Relaxed structures from a DFT study of C on Si's site at the 90° Shockley partial in Si (Fd-3m)

They can include metastable forms and reference structures, such as a clean host or a free molecule. Learned potentials proposed many of the starting structures, and made any amorphous part.

The defect in the dipole's cell (CSi575, charge -1, net moment 1 μB), relaxed in r2SCAN:
576
Lattice="18.8602 -18.9094 0.0129 21.0645 18.9094 -0.0214 0 0 15.3992" pbc="T T T"
Si 19.64 -16.15 0.028
Si 21.828 -15.348 0.025
Si 15.069 -13.003 0.022
Si 21.739 -12.99 0.016
Si 17.289 -12.205 0.021
Si 23.924 -12.157 0.012
Si 10.548 -9.877 0.02
Si 17.26 -9.84 0.015
Si 23.902 -9.814 0.006
Si 19.485 -9.052 0.011
Si 19.518 -6.691 0.009
Si 8.258 -5.89 0.013
Si 15.069 -5.898 0.005
Si 21.746 -5.9 0.003
Si 28.346 -5.902 0.01
Si 28.415 -3.553 0.006
Si 34.777 -3.597 0.028
Si 8.184 -3.515 0.003
Si 15.169 -3.53 0.003
Si 21.854 -3.541 0.001
Si 3.676 -2.761 0.027
Si 17.443 -2.754 0.001
Si 17.743 -0.404 0.009
Si 36.641 -0.412 0.024
Si 1.078 0.395 0.044
Si 34.397 0.351 0.031
Si 20.262 2.749 0.001
Si 34.021 2.7 0.027
Si 7.341 2.791 0.004
Si 13.745 2.898 0.015
Si 22.514 3.54 -0.001
Si 36.225 3.543 0.016
Si 15.954 3.612 0.004
Si 29.363 5.812 0.019
Si 16.013 5.949 0.007
Si 22.618 5.899 0
Si 31.609 6.629 0.007
Si 18.225 6.717 0.001
Si 24.865 6.67 0.003
Si 24.892 9.038 0.003
Si 18.243 9.064 0.006
Si 13.842 9.844 0.02
Si 27.13 9.815 0.015
Si 20.453 9.852 0
Si 20.415 12.208 0.003
Si 27.103 12.193 0.005
Si 16.002 12.973 0.009
Si 22.627 12.993 0
Si 22.531 15.352 0.003
Si 18.084 16.141 0.012
Si 30.563 -2.57 0.149
Si 3.345 -0.401 0.089
Si 7.63 0.427 0.076
Si 29.34 3.417 0.051
Si 13.812 12.18 0.051
C 30.722 -0.7 0.332
Si 13.351 0.615 0.261
Si 11.137 0.618 1.256
Si 11.719 -3.427 1.807
Si 33.165 -0.491 1.845
Si 27.72 -0.444 1.826
Si 10.579 2.87 1.76
Si 18.423 -12.989 1.944
Si 25.025 -12.956 1.923
Si 13.899 -12.259 1.945
Si 20.629 -12.197 1.939
Si 13.894 -9.867 1.934
Si 20.598 -9.841 1.933
Si 27.188 -9.811 1.901
Si 9.431 -9.052 1.946
Si 16.133 -9.063 1.942
Si 29.404 -9.08 1.918
Si 22.805 -9.04 1.932
Si 29.397 -6.759 1.918
Si 16.167 -6.686 1.942
Si 22.836 -6.69 1.927
Si 9.434 -6.645 1.933
Si 18.414 -5.905 1.936
Si 25.05 -5.907 1.917
Si 11.685 -5.828 1.871
Si 25.146 -3.558 1.915
Si 18.52 -3.541 1.937
Si 27.359 -2.784 1.927
Si 33.701 -2.78 1.946
Si 14.057 -2.701 1.907
Si 20.772 -2.75 1.924
Si 21.055 -0.398 1.906
Si 30.063 0.139 1.908
Si 23.33 0.386 1.851
Si 37.704 0.402 1.938
Si 23.626 2.736 1.911
Si 4.076 2.76 1.94
Si 16.968 2.761 1.933
Si 32.749 3.376 1.932
Si 19.195 3.549 1.929
Si 25.922 3.478 1.905
Si 6.227 3.61 1.907
Si 12.713 3.735 1.919
Si 32.728 5.788 1.928
Si 19.296 5.905 1.926
Si 25.991 5.855 1.915
Si 12.734 6.043 1.928
Si 21.522 6.697 1.925
Si 8.342 6.775 1.86
Si 14.947 6.752 1.931
Si 28.269 9.012 1.94
Si 14.947 9.082 1.941
Si 21.553 9.057 1.927
Si 23.78 9.841 1.926
Si 17.148 9.859 1.93
Si 17.107 12.203 1.933
Si 23.752 12.207 1.928
Si 19.302 12.994 1.929
Si 25.978 13.001 1.93
Si 19.203 15.345 1.929
Si 21.391 16.143 1.926
Si 21.076 18.503 1.938
Si 16.324 -16.147 1.956
Si 18.524 -15.346 1.954
Si 31.568 -5.935 1.979
Si 31.536 -3.593 2.026
Si 4.831 -3.54 1.955
Si 7.055 -2.709 1.961
Si 14.531 -0.371 2.008
Si 4.476 0.412 2.009
Si 16.75 0.405 1.957
Si 30.447 2.525 1.955
Si 28.256 6.608 1.956
Si 6.79 -0.341 2.111
Si 11.233 -0.341 3.464
Si 26.582 0.349 3.713
Si 34.335 0.345 3.737
Si 9.468 3.687 3.695
Si 26.089 -9.065 3.835
Si 12.774 -9.039 3.85
Si 26.095 -6.738 3.842
Si 12.791 -6.637 3.827
Si 28.308 -6.033 3.843
Si 28.337 -3.728 3.838
Si 21.857 -3.545 3.844
Si 24.085 -2.756 3.833
Si 10.657 -2.65 3.755
Si 24.346 -0.406 3.792
Si 36.618 -0.403 3.843
Si 34.002 2.699 3.845
Si 13.686 2.787 3.825
Si 20.276 2.75 3.85
Si 22.529 3.537 3.837
Si 22.63 5.901 3.843
Si 9.45 6.014 3.762
Si 18.207 6.695 3.85
Si 24.88 6.674 3.838
Si 11.642 6.784 3.848
Si 18.232 9.046 3.85
Si 24.91 9.051 3.845
Si 19.647 -16.147 3.879
Si 21.832 -15.343 3.877
Si 15.071 -13.01 3.866
Si 21.735 -12.991 3.865
Si 17.292 -12.211 3.867
Si 23.926 -12.192 3.858
Si 10.546 -9.886 3.866
Si 17.266 -9.846 3.862
Si 23.891 -9.849 3.853
Si 19.49 -9.057 3.858
Si 19.525 -6.697 3.854
Si 15.053 -5.871 3.864
Si 21.749 -5.9 3.85
Si 8.321 -5.81 3.867
Si 34.79 -3.577 3.867
Si 15.128 -3.493 3.869
Si 8.308 -3.393 3.858
Si 3.652 -2.77 3.872
Si 17.422 -2.74 3.863
Si 3.332 -0.408 3.88
Si 17.727 -0.389 3.918
Si 1.098 0.402 3.862
Si 13.431 0.428 3.899
Si 20.002 0.398 3.864
Si 27.007 2.673 3.852
Si 7.295 2.894 3.859
Si 29.364 3.317 3.919
Si 36.217 3.535 3.851
Si 15.902 3.561 3.853
Si 29.377 5.748 3.883
Si 15.99 5.915 3.855
Si 31.611 6.616 3.855
Si 11.636 9.106 3.851
Si 20.443 9.84 3.852
Si 27.152 9.847 3.855
Si 13.845 9.857 3.861
Si 13.82 12.19 3.877
Si 20.408 12.197 3.853
Si 27.145 12.242 3.85
Si 16.007 12.988 3.858
Si 22.617 12.984 3.852
Si 22.515 15.341 3.85
Si 18.098 16.154 3.851
Si 30.477 -2.88 4.006
Si 7.7 0.602 4.128
Si 30 -0.604 4.345
Si 9.906 0.608 5.127
Si 27.786 -0.603 5.457
Si 10.446 2.854 5.628
Si 11.708 -3.437 5.74
Si 27.326 -2.874 5.743
Si 33.454 -0.416 5.747
Si 23.337 0.396 5.742
Si 8.356 6.752 5.713
Si 16.306 -16.152 5.804
Si 18.512 -15.355 5.805
Si 18.417 -12.996 5.796
Si 25.023 -12.943 5.797
Si 13.94 -12.212 5.79
Si 20.625 -12.204 5.792
Si 13.915 -9.836 5.774
Si 20.591 -9.848 5.786
Si 27.195 -9.824 5.755
Si 9.43 -9.059 5.79
Si 22.798 -9.053 5.777
Si 29.399 -9.056 5.789
Si 16.15 -9.049 5.784
Si 9.432 -6.655 5.788
Si 16.181 -6.681 5.778
Si 22.824 -6.705 5.776
Si 29.397 -6.734 5.792
Si 31.602 -5.988 5.837
Si 18.426 -5.903 5.778
Si 25.035 -5.931 5.766
Si 11.679 -5.836 5.765
Si 4.816 -3.558 5.788
Si 25.112 -3.593 5.761
Si 18.536 -3.544 5.775
Si 33.709 -2.781 5.794
Si 7.024 -2.712 5.776
Si 14.017 -2.695 5.817
Si 20.788 -2.748 5.77
Si 21.086 -0.4 5.774
Si 4.313 0.405 5.834
Si 16.591 0.413 5.841
Si 37.732 0.402 5.756
Si 23.616 2.747 5.766
Si 4.078 2.771 5.79
Si 16.954 2.757 5.781
Si 19.191 3.543 5.771
Si 25.895 3.509 5.76
Si 32.862 3.496 5.792
Si 6.235 3.63 5.804
Si 12.658 3.59 5.752
Si 12.702 5.937 5.758
Si 19.294 5.903 5.774
Si 25.982 5.875 5.769
Si 32.785 5.869 5.781
Si 28.247 6.619 5.784
Si 14.911 6.716 5.775
Si 21.524 6.688 5.77
Si 21.553 9.049 5.774
Si 28.265 9.016 5.776
Si 14.927 9.06 5.785
Si 17.138 9.832 5.773
Si 23.781 9.829 5.772
Si 17.107 12.176 5.769
Si 23.747 12.195 5.773
Si 19.299 12.991 5.777
Si 25.971 12.985 5.775
Si 19.206 15.347 5.775
Si 21.398 16.145 5.778
Si 21.123 18.512 5.777
Si 31.583 -3.669 5.888
Si 6.523 -0.376 5.889
Si 14.267 -0.332 5.945
Si 30.645 2.645 5.871
Si 31.243 0.338 6.106
Si 9.811 -0.374 7.313
Si 26.82 0.317 7.49
Si 10.405 -2.684 7.599
Si 24.483 -0.41 7.615
Si 9.464 3.678 7.588
Si 9.441 6.001 7.64
Si 19.641 -16.15 7.732
Si 21.829 -15.348 7.728
Si 15.072 -12.998 7.722
Si 21.739 -12.99 7.718
Si 17.293 -12.202 7.722
Si 23.923 -12.16 7.713
Si 10.549 -9.874 7.719
Si 17.263 -9.837 7.715
Si 23.899 -9.817 7.706
Si 12.784 -9.057 7.701
Si 19.488 -9.05 7.711
Si 26.106 -9.034 7.681
Si 12.813 -6.671 7.677
Si 19.522 -6.689 7.708
Si 26.128 -6.694 7.692
Si 8.257 -5.892 7.713
Si 15.069 -5.896 7.705
Si 21.75 -5.898 7.702
Si 28.339 -5.926 7.713
Si 28.385 -3.581 7.714
Si 34.803 -3.626 7.696
Si 8.182 -3.516 7.703
Si 15.169 -3.529 7.702
Si 21.862 -3.538 7.698
Si 3.675 -2.762 7.728
Si 17.443 -2.753 7.699
Si 24.1 -2.75 7.684
Si 17.747 -0.403 7.704
Si 36.727 -0.407 7.698
Si 19.99 0.399 7.679
Si 34.518 0.371 7.654
Si 27.038 2.679 7.653
Si 34.017 2.705 7.728
Si 7.34 2.79 7.704
Si 20.266 2.75 7.698
Si 13.744 2.9 7.713
Si 29.346 3.413 7.732
Si 22.52 3.538 7.693
Si 36.225 3.547 7.718
Si 15.951 3.619 7.702
Si 29.368 5.809 7.714
Si 22.622 5.898 7.697
Si 16.009 5.958 7.704
Si 31.611 6.634 7.702
Si 11.645 6.746 7.679
Si 18.223 6.719 7.699
Si 24.87 6.666 7.697
Si 24.894 9.034 7.701
Si 11.641 9.069 7.686
Si 18.24 9.066 7.703
Si 13.846 9.834 7.721
Si 27.136 9.801 7.709
Si 20.452 9.851 7.699
Si 20.414 12.207 7.703
Si 27.105 12.185 7.702
Si 16.016 12.949 7.695
Si 22.626 12.992 7.701
Si 22.53 15.351 7.703
Si 18.101 16.137 7.703
Si 30.596 -2.854 7.845
Si 3.35 -0.401 7.8
Si 1.088 0.396 7.763
Si 7.626 0.426 7.778
Si 13.822 12.165 7.753
Si 13.35 0.616 7.96
Si 31.132 -0.61 8.323
Si 11.136 0.618 8.955
Si 33.316 -0.602 9.397
Si 11.719 -3.427 9.507
Si 23.332 0.386 9.539
Si 10.579 2.87 9.46
Si 18.42 -12.991 9.646
Si 25.024 -12.959 9.623
Si 13.895 -12.26 9.645
Si 20.627 -12.199 9.64
Si 13.892 -9.867 9.634
Si 20.597 -9.842 9.633
Si 27.186 -9.816 9.603
Si 9.43 -9.053 9.646
Si 16.131 -9.064 9.642
Si 29.403 -9.089 9.621
Si 22.805 -9.041 9.632
Si 29.396 -6.77 9.626
Si 16.166 -6.687 9.641
Si 22.835 -6.69 9.627
Si 9.433 -6.646 9.633
Si 18.413 -5.906 9.634
Si 25.05 -5.906 9.618
Si 11.685 -5.829 9.571
Si 25.145 -3.554 9.615
Si 18.521 -3.541 9.634
Si 33.74 -2.891 9.638
Si 27.362 -2.784 9.644
Si 14.057 -2.7 9.606
Si 20.773 -2.75 9.619
Si 21.056 -0.398 9.599
Si 27.623 -0.427 9.559
Si 23.628 2.736 9.608
Si 4.076 2.759 9.642
Si 16.968 2.764 9.63
Si 32.732 3.379 9.642
Si 25.924 3.478 9.603
Si 6.227 3.608 9.609
Si 19.197 3.551 9.626
Si 12.713 3.735 9.619
Si 32.72 5.792 9.628
Si 19.296 5.908 9.625
Si 25.992 5.854 9.614
Si 12.734 6.043 9.628
Si 21.524 6.696 9.622
Si 8.341 6.77 9.561
Si 14.946 6.755 9.636
Si 28.27 9.005 9.64
Si 21.552 9.056 9.626
Si 23.781 9.839 9.625
Si 17.148 9.856 9.632
Si 17.108 12.198 9.636
Si 23.751 12.205 9.628
Si 19.302 12.992 9.631
Si 25.978 12.997 9.627
Si 19.203 15.343 9.631
Si 21.39 16.142 9.629
Si 16.317 -16.15 9.66
Si 18.519 -15.349 9.657
Si 31.588 -6.004 9.716
Si 4.83 -3.543 9.655
Si 7.054 -2.711 9.661
Si 14.533 -0.371 9.705
Si 4.476 0.411 9.719
Si 16.752 0.407 9.652
Si 37.687 0.397 9.661
Si 30.386 2.637 9.729
Si 28.259 6.599 9.662
Si 14.945 9.086 9.651
Si 21.066 18.501 9.654
Si 31.566 -3.683 9.781
Si 6.79 -0.343 9.816
Si 29.823 0.333 10.005
Si 11.236 -0.341 11.163
Si 26.511 0.363 11.447
Si 9.47 3.687 11.396
Si 26.087 -9.067 11.535
Si 26.091 -6.74 11.543
Si 12.79 -6.638 11.527
Si 28.304 -6.035 11.547
Si 21.743 -5.905 11.55
Si 21.848 -3.549 11.542
Si 24.074 -2.76 11.534
Si 10.658 -2.65 11.455
Si 24.294 -0.406 11.506
Si 36.519 -0.417 11.53
Si 34.182 0.32 11.456
Si 13.687 2.786 11.525
Si 20.275 2.75 11.547
Si 22.529 3.536 11.536
Si 22.63 5.901 11.542
Si 9.451 6.012 11.463
Si 24.88 6.673 11.538
Si 11.642 6.781 11.549
Si 24.91 9.051 11.544
Si 27.145 12.242 11.549
Si 19.644 -16.15 11.581
Si 21.83 -15.345 11.577
Si 15.057 -13.022 11.567
Si 21.733 -12.994 11.566
Si 17.281 -12.22 11.568
Si 23.924 -12.194 11.558
Si 10.545 -9.886 11.568
Si 17.259 -9.854 11.562
Si 23.889 -9.851 11.553
Si 19.484 -9.063 11.558
Si 12.772 -9.041 11.551
Si 19.519 -6.702 11.554
Si 15.052 -5.872 11.563
Si 8.321 -5.81 11.567
Si 28.329 -3.73 11.553
Si 34.803 -3.603 11.595
Si 15.128 -3.493 11.567
Si 8.309 -3.394 11.558
Si 3.65 -2.772 11.573
Si 17.422 -2.74 11.56
Si 3.323 -0.411 11.587
Si 17.727 -0.389 11.613
Si 1.083 0.398 11.576
Si 13.434 0.428 11.598
Si 20.001 0.397 11.56
Si 26.989 2.685 11.567
Si 33.969 2.69 11.55
Si 7.297 2.893 11.56
Si 36.197 3.52 11.553
Si 15.903 3.56 11.553
Si 29.361 5.777 11.624
Si 15.991 5.914 11.556
Si 31.603 6.616 11.562
Si 18.207 6.696 11.551
Si 18.231 9.049 11.555
Si 11.636 9.101 11.555
Si 13.846 9.847 11.585
Si 20.442 9.84 11.553
Si 27.151 9.847 11.553
Si 13.82 12.177 11.628
Si 20.405 12.197 11.557
Si 16.008 12.967 11.57
Si 22.615 12.983 11.553
Si 22.511 15.34 11.554
Si 18.095 16.15 11.555
Si 30.459 -2.861 11.711
Si 29.336 3.362 11.707
Si 7.706 0.602 11.829
Si 29.909 -0.612 12.221
Si 9.91 0.608 12.827
Si 27.685 -0.617 13.195
Si 10.448 2.854 13.328
Si 11.709 -3.437 13.44
Si 8.357 6.754 13.413
Si 16.294 -16.161 13.502
Si 18.502 -15.363 13.501
Si 18.41 -13.003 13.495
Si 25.024 -12.942 13.496
Si 13.922 -12.232 13.492
Si 20.618 -12.21 13.491
Si 20.585 -9.854 13.486
Si 13.905 -9.85 13.474
Si 27.195 -9.821 13.456
Si 9.429 -9.057 13.493
Si 16.142 -9.058 13.484
Si 22.793 -9.059 13.477
Si 29.4 -9.054 13.489
Si 9.432 -6.654 13.488
Si 16.176 -6.688 13.478
Si 22.815 -6.713 13.476
Si 29.394 -6.731 13.497
Si 18.421 -5.908 13.478
Si 25.024 -5.94 13.467
Si 11.679 -5.836 13.465
Si 4.816 -3.558 13.487
Si 25.086 -3.606 13.465
Si 18.531 -3.547 13.474
Si 27.293 -2.896 13.456
Si 20.782 -2.751 13.471
Si 33.697 -2.79 13.506
Si 7.025 -2.713 13.475
Si 14.018 -2.695 13.516
Si 21.067 -0.401 13.48
Si 33.341 -0.448 13.515
Si 4.318 0.405 13.531
Si 16.593 0.411 13.54
Si 23.307 0.399 13.458
Si 37.642 0.384 13.46
Si 23.604 2.749 13.472
Si 4.08 2.771 13.488
Si 16.956 2.755 13.48
Si 19.192 3.542 13.471
Si 25.881 3.514 13.475
Si 32.825 3.454 13.508
Si 6.236 3.631 13.503
Si 12.66 3.589 13.452
Si 32.762 5.839 13.483
Si 12.703 5.935 13.459
Si 19.295 5.902 13.474
Si 25.975 5.881 13.475
Si 28.233 6.648 13.506
Si 14.914 6.707 13.481
Si 21.524 6.687 13.469
Si 14.931 9.049 13.498
Si 21.553 9.048 13.474
Si 28.259 9.035 13.486
Si 17.137 9.834 13.482
Si 23.781 9.829 13.472
Si 17.104 12.18 13.489
Si 23.748 12.194 13.473
Si 19.295 12.994 13.481
Si 25.971 12.985 13.473
Si 19.199 15.352 13.485
Si 21.39 16.146 13.481
Si 21.067 18.507 13.474
Si 31.578 -5.933 13.562
Si 31.539 -3.592 13.636
Si 6.527 -0.376 13.588
Si 14.269 -0.332 13.644
Si 30.618 2.542 13.648
Si 31.111 0.169 14.092
Si 9.814 -0.374 15.012
Si 26.785 0.312 15.221
Si 10.407 -2.683 15.298
Si 24.461 -0.41 15.325
Si 9.465 3.679 15.287
Si 9.442 6.002 15.339
Si 12.783 -9.059 15.401
Si 26.109 -9.025 15.38
Si 12.813 -6.672 15.376
Si 26.134 -6.683 15.391
Si 24.088 -2.752 15.39
Si 19.983 0.399 15.387
Si 27.031 2.675 15.36
Si 11.645 6.747 15.379
Si 11.641 9.07 15.385
